Relaxed structures: amorphous Fe60B27Ti13

A learned potential made each cell by melting and quenching, and DFT then relaxed it at 0 K.

A cell of the glass, with its volume free (B26Fe59Ti13), relaxed in r2SCAN:
98
Lattice="10.1382 0 0 0 10.1382 0 0 0 10.1382" pbc="T T T"
B 9.037 2.035 0.078
Fe 7.745 9.077 0.242
Fe 0.896 1.739 0.397
Fe 9.818 7.839 0.481
Fe 3.527 8.774 0.476
Fe 3.119 4.706 0.604
Fe 1.9 6.872 0.565
Fe 4.733 2.586 0.653
B 2.644 2.728 0.821
B 7.696 7.06 0.844
Fe 5.775 8.056 1.025
Ti 6.897 1.375 1.089
Fe 5.806 5.251 1.073
B 4.74 0.262 1.25
Fe 1.357 9.379 1.198
Fe 8.636 5.33 1.437
Ti 9.305 0.373 1.888
Fe 2.863 1.042 1.944
B 1.349 3.168 1.939
Fe 9.319 2.953 1.956
Fe 1.142 5.322 2.169
Fe 3.952 6.432 2.175
B 0.6 7.342 2.356
Fe 6.485 3.561 2.453
B 2.309 7.529 2.595
Fe 8.787 8.202 2.553
Ti 3.499 3.73 2.847
Fe 3.861 9.07 2.756
Fe 7.105 6.583 2.923
Fe 6.617 9.437 2.883
Fe 4.948 1.349 3.114
B 9.579 6.241 3.198
B 5.352 7.632 3.156
Fe 1.098 1.606 3.518
Fe 7.344 1.671 3.604
Fe 8.451 4.458 3.594
Ti 1.173 9.178 3.666
B 2.956 0.553 3.897
Fe 5.357 5.357 4.071
B 5.27 3.079 4.217
B 9.105 2.483 4.324
Ti 0.847 3.989 4.272
Fe 1.293 6.57 4.346
Fe 9.127 0.204 4.382
Fe 3.714 7.326 4.507
Fe 9.104 7.729 4.845
B 6.672 0.058 4.856
B 9.497 5.694 4.874
Fe 4.515 9.824 4.901
Fe 6.249 7.94 5.001
Fe 7.054 3.471 5.062
Ti 3.099 2.267 5.522
Fe 7.48 5.841 5.544
Fe 2.907 5.213 5.55
B 0.904 8.105 5.626
B 7.883 9.164 5.625
Fe 1.915 0.035 5.721
Fe 5.594 1.641 5.722
Fe 0.359 1.898 5.827
Fe 4.983 4.013 6.134
Fe 9.115 3.964 6.088
Ti 8.023 1.451 6.303
B 4.609 8.407 6.298
Fe 2.643 7.853 6.579
Ti 9.845 9.501 6.831
Ti 5.28 6.27 6.944
Fe 1.202 3.894 7.016
Ti 0.001 6.429 6.974
Fe 6.298 9.565 6.962
Fe 3.863 0.15 7.244
Fe 7.785 7.647 7.231
B 3.328 3.987 7.265
Fe 6.956 3.594 7.588
B 7.831 5.561 7.56
B 6.072 1.397 7.672
Fe 1.6 1.207 7.823
Fe 4.337 2.32 7.953
B 9.026 4.434 8.148
Fe 9.682 2.488 8.228
Ti 2.538 5.894 8.272
Fe 4.463 8.334 8.403
B 8.09 9.35 8.359
B 9.501 8.106 8.581
Ti 1.732 8.741 8.695
Fe 7.754 1.175 8.771
B 6.485 8.589 8.798
Fe 2.403 3.19 8.973
Fe 4.961 4.357 8.955
B 0.579 6.769 9.102
B 6.052 2.364 9.167
Fe 6.544 6.519 9.193
Fe 8.776 6.158 9.282
Fe 9.789 0.071 9.403
Fe 5.459 0.247 9.399
Fe 3.148 0.848 9.702
Fe 4.238 6.575 9.826
Fe 7.574 3.658 10.033
Ti 0.391 4.447 9.98

A cell of the glass, with its volume free (B28Fe61Ti13), relaxed in r2SCAN:
102
Lattice="10.2682 0 0 0 10.2682 0 0 0 10.2682" pbc="T T T"
Fe 0.548 5.356 0.19
B 9.381 6.814 0.162
Fe 5.273 8.808 0.412
Fe 7.378 7.299 0.512
Fe 8.674 4.686 0.634
Fe 2.906 9.453 0.62
Fe 0.821 7.96 0.66
Fe 6.079 1.258 0.756
Ti 8.584 1.505 0.982
Fe 3.18 1.874 1.094
B 4.025 5.215 1.1
Fe 0.81 0.312 1.151
Fe 0.326 2.86 1.28
Fe 3.065 7.125 1.3
B 4.507 0.201 1.603
Fe 4.874 3.4 1.599
Fe 2.246 4.308 1.728
Fe 6.641 5.038 1.927
Fe 5.278 6.974 1.887
B 6.784 2.75 2.156
Fe 9.086 6.401 2.232
Ti 7.057 9.299 2.199
B 1.887 8.64 2.345
B 0.2 4.724 2.399
Fe 9.718 8.899 2.499
B 1.549 1.812 2.565
B 7.184 6.974 2.59
Fe 1.164 6.636 2.679
Fe 2.676 0.201 2.879
Fe 8.612 3.652 2.87
Fe 4.485 8.963 2.99
Fe 5.301 1.362 3.153
Fe 4.185 5.217 3.162
Fe 9.981 0.934 3.374
Fe 3.242 2.754 3.436
Fe 7.625 1.404 3.708
B 7.579 5.643 3.735
Fe 0.685 3.173 3.83
Fe 3.202 7.263 3.832
B 10.06 7.303 3.973
Fe 5.807 6.864 4.121
B 8.409 9.784 4.164
Ti 6.193 3.799 4.282
Fe 8.059 7.68 4.355
Fe 1.504 8.817 4.426
Ti 1.955 5.209 4.457
Fe 9.544 5.29 4.499
Fe 6.33 9.56 4.599
B 9.693 8.813 4.688
Fe 4.06 0.272 4.831
Fe 1.687 1.095 4.904
B 3.996 4.03 4.859
B 4.421 2.364 5.138
Fe 8.969 2.86 5.276
Fe 6.236 1.61 5.813
B 0.505 3.968 5.766
Fe 4.174 8.423 5.795
Fe 10.033 0.088 5.891
Fe 2.467 3.144 5.857
B 2.435 7.143 5.853
B 6.266 7.836 5.879
Ti 4.504 5.925 5.953
Ti 7.514 5.856 6.159
Ti 0.143 7.182 6.207
B 8.453 1.234 6.475
Ti 8.068 9 6.767
Fe 1.915 9.248 6.822
Fe 3.454 1.081 6.869
Fe 4.612 3.625 6.892
Fe 5.654 9.849 6.919
Ti 0.674 2.099 7.273
Fe 9.577 4.688 7.259
Fe 7.627 2.963 7.377
Ti 1.963 4.988 7.404
B 7.191 0.85 7.637
B 10.146 9.173 7.646
Fe 3.161 7.239 7.779
B 2.915 2.849 7.907
Fe 6.253 4.777 8.137
B 4.241 5.417 8.181
Ti 5.882 7.573 8.188
Fe 9.132 0.672 8.414
Ti 5.252 1.856 8.526
Fe 3.876 9.525 8.51
Fe 0.443 7.289 8.648
Fe 8.471 6.239 8.666
Fe 1.057 9.847 9.118
Fe 2.625 1.264 9.187
B 7.473 1.692 9.198
Fe 9.245 3.122 9.24
Fe 6.783 9.903 9.299
B 2.224 8.116 9.382
Fe 1.497 3.403 9.477
Fe 3.895 3.816 9.54
B 0.358 1.522 9.687
Fe 2.666 5.882 9.683
B 3.891 7.76 9.679
B 6.996 5.459 9.94
Ti 9.041 8.977 9.867
Fe 5.102 6.082 9.97
B 4.407 0.442 10.137
Fe 6.691 3.411 10.148

A cell of the glass, with its volume free (B26Fe59Ti13), relaxed in r2SCAN:
98
Lattice="10.1386 0 0 0 10.1386 0 0 0 10.1386" pbc="T T T"
Ti 3.817 5.08 0.024
B 1.686 3.72 0.111
B 4.241 8.202 0.174
Fe 8.152 10 0.206
Fe 2.404 9.142 0.368
Fe 4.302 0.473 0.51
Fe 0.452 0.749 0.55
B 0.077 4.438 0.566
Fe 6.376 8.535 0.673
Fe 3.171 2.563 0.759
Ti 8.504 2.711 0.887
Fe 5.551 3.172 0.936
B 8.629 5.154 0.851
B 5.215 6.848 0.874
Fe 0.083 6.621 1.106
Fe 6.471 0.953 1.484
B 8.864 8.389 1.452
Fe 0.741 2.712 1.707
Fe 1.925 4.791 1.845
B 5.64 5.408 1.763
Ti 2.951 7.133 1.821
Fe 7.603 6.547 2.05
Fe 0.875 8.728 2.058
Fe 7.228 4.032 2.432
Fe 4.567 9.219 2.359
Fe 9.244 0.461 2.508
Ti 2.25 0.647 2.589
Fe 7.219 9.054 2.713
Fe 4.694 1.823 2.841
B 2.532 2.993 2.812
Ti 9.704 4.843 2.955
Fe 5.398 7.146 3.04
B 9.196 2.623 3.181
Ti 4.098 4.633 3.245
Fe 9.347 7.847 3.44
B 6.312 5.455 3.497
Fe 1.385 6.479 3.54
B 5.897 0.27 3.587
Fe 7.311 1.866 3.569
B 2.158 8.638 3.749
Fe 0.912 2.244 4.006
Fe 0.524 9.952 4.431
Fe 3.491 7.241 4.538
Fe 3.737 9.982 4.511
B 9.204 1.463 4.571
Fe 3.345 2.406 4.616
Fe 7.455 7.305 4.65
Fe 7.982 9.937 4.71
Fe 5.951 3.457 4.783
Fe 5.657 8.716 4.832
Fe 7.812 5.01 4.857
B 0.872 7.94 4.851
B 2.127 0.955 5.145
Ti 1.913 4.421 5.069
Fe 9.413 3.441 5.336
Fe 5.505 5.901 5.398
Fe 9.805 6.163 5.377
Fe 5.612 1.113 5.466
Fe 9.412 8.605 6.103
B 3.623 5.827 6.187
Fe 7.789 1.749 6.31
Fe 1.789 6.689 6.281
Fe 4.19 3.77 6.37
Ti 2.158 9.178 6.383
Ti 0.554 1.641 6.58
B 4.729 9.746 6.559
Fe 4.558 7.725 6.718
B 8.844 4.95 6.795
Fe 7.051 9.348 6.834
Fe 3.566 1.364 6.892
B 5.83 2.482 6.931
Fe 6.9 4.243 7.131
Fe 0.624 4.403 7.2
Ti 7.41 6.819 7.238
B 8.975 3.206 7.461
B 2.654 5.113 7.456
Fe 4.886 5.48 7.839
B 0.252 9.412 7.812
Ti 0.104 6.972 8.009
B 8.753 8.759 8.169
Fe 9.026 0.823 8.347
Fe 2.534 3.215 8.352
Fe 2.935 7.092 8.415
Ti 5.903 0.565 8.542
Fe 3.76 9.41 8.497
B 1.683 8.745 8.568
Fe 1.702 0.711 8.69
Fe 4.97 3.086 8.746
Fe 7.385 2.596 8.787
Fe 8.925 4.805 8.927
Fe 5.524 7.463 8.897
B 7.188 8.707 8.855
B 3.63 1.463 8.975
Fe 0.239 2.766 9.156
Fe 1.424 5.456 9.341
Ti 6.633 5.176 9.825
Fe 8.278 7.192 9.786
Fe 0.063 8.77 9.861

A cell of the glass, with its volume free (B28Fe61Ti13), relaxed in r2SCAN:
102
Lattice="10.273 0 0 0 10.273 0 0 0 10.273" pbc="T T T"
B 5.227 2.422 0.119
Fe 7.865 6.198 0.107
B 0.918 6.492 0.052
Fe 1.035 4.374 0.162
Fe 3.063 6.177 0.223
Fe 8.984 3.813 0.402
B 5.116 9.292 0.381
Fe 7.05 2.65 1.001
Ti 5.396 6.819 1.119
Fe 4.271 0.887 1.198
Fe 0.911 8.197 1.228
Fe 8.799 8.925 1.262
Fe 0.395 0.515 1.389
B 0.028 2.553 1.505
B 2.681 4.566 1.469
Fe 2.247 2.415 1.597
B 1.512 5.972 1.602
Fe 9.663 6.068 1.617
Fe 3.616 8.565 1.592
Ti 4.869 3.747 2.028
Fe 7.239 4.91 2.034
Fe 6.255 9.375 2.01
Ti 8.41 0.985 2.497
Fe 2.315 0.043 2.555
Fe 0.79 4.258 2.599
Fe 7.546 7.202 2.749
B 9.629 7.738 2.757
B 1.959 8.227 2.85
Fe 5.798 1.144 3.042
B 6.902 2.903 3.04
Fe 8.886 3.374 3.036
B 2.879 3.861 3.011
Ti 3.344 6.194 3.016
B 4.373 9.928 3.144
B 5.676 5.851 3.264
Fe 0.322 9.463 3.541
Fe 0.648 1.81 3.561
Fe 5.347 8.002 3.707
Fe 0.934 6.752 3.829
Ti 3.348 1.871 4.058
B 5.506 2.823 4.085
Fe 7.459 9.495 4.133
Fe 9.116 5.465 4.206
Fe 3.147 8.641 4.248
B 0.075 3.631 4.524
Fe 4.27 4.403 4.531
Fe 6.745 4.473 4.505
Fe 1.904 4.396 4.664
Fe 9.195 7.982 4.716
B 4.977 6.309 4.842
Fe 7.173 1.84 4.954
Fe 7.049 6.867 5.209
Fe 9.347 0.8 5.338
Ti 4.913 10.212 5.503
Fe 1.905 0.067 5.575
B 0.088 9.369 5.68
Fe 8.78 3.334 5.774
Fe 2.953 6.362 5.754
B 7.211 0.06 6.032
Fe 1.091 2.319 5.99
B 6.594 8.712 5.997
Fe 5.16 2.595 6.08
B 2.986 8.594 6.17
B 7.745 5.189 6.32
B 3.385 1.415 6.411
Fe 0.404 4.63 6.429
Fe 4.825 7.723 6.442
Fe 5.547 5.251 6.547
Fe 9.326 6.535 6.589
Fe 1.087 7.887 6.602
Ti 3.086 3.802 6.735
Fe 8.566 8.927 6.757
Fe 6.983 3.474 7.309
B 3.047 7.603 7.607
Fe 7.723 1.219 7.652
Fe 3.316 9.828 7.712
Ti 0.294 0.05 7.833
Fe 9.699 2.617 7.943
B 4.985 3.809 7.921
Ti 6.91 7.063 7.888
Fe 6.049 9.657 7.874
Fe 2.186 1.597 8.01
B 1.339 3.472 8.227
Ti 1.493 5.791 8.233
Fe 4.764 1.703 8.303
Fe 8.73 4.852 8.291
Fe 4.136 5.843 8.326
Ti 9.634 7.635 9.009
B 7.864 2.811 9.135
Fe 8.375 9.628 9.051
Fe 4.446 8.071 9.15
Fe 1.884 8.168 9.266
B 4.467 10.185 9.352
Ti 3.303 3.501 9.616
Ti 6.235 4.436 9.677
B 9.804 5.576 9.837
Fe 0.879 2.114 9.851
Fe 2.349 0.1 10.114
Fe 8.941 1.32 10.113
Fe 6.858 8.287 10.122
B 0.103 9.599 10.061
Fe 6.445 0.643 10.156
